Relaxed surfaces of YSiTe3 (R-3)

Miller indices refer to the conventional cell with roughly a = 7.3 Å, c = 21.4 Å. A slab's termination, or an adsorbate's site, needn't be the most stable one. Unless it was free, the lattice is the bulk crystal's, which may come from another functional.

A (0001) slab (4 Si, 12 Te and 4 Y atoms), relaxed in r2SCAN+D4:
20
Lattice="7.2693 0 0 -3.6346 6.2954 0 0 0 26.4929" pbc="T T F"
Te -1.192 2.076 7.645
Te 2.433 4.225 7.645
Te -1.241 6.29 7.645
Si 0 0 8.429
Y 3.635 2.098 9.566
Y 0 4.197 9.578
Si 0 0 10.731
Te 4.871 0.007 11.502
Te 1.205 2.073 11.502
Te 4.828 4.215 11.502
Te -1.205 2.124 14.99
Te 2.398 4.19 14.99
Te -1.193 6.277 14.99
Si 0 4.197 15.762
Y 0 0 16.915
Y 3.635 2.098 16.927
Si 0 4.197 18.064
Te 1.192 2.121 18.848
Te -2.394 4.202 18.848
Te 1.201 6.267 18.848
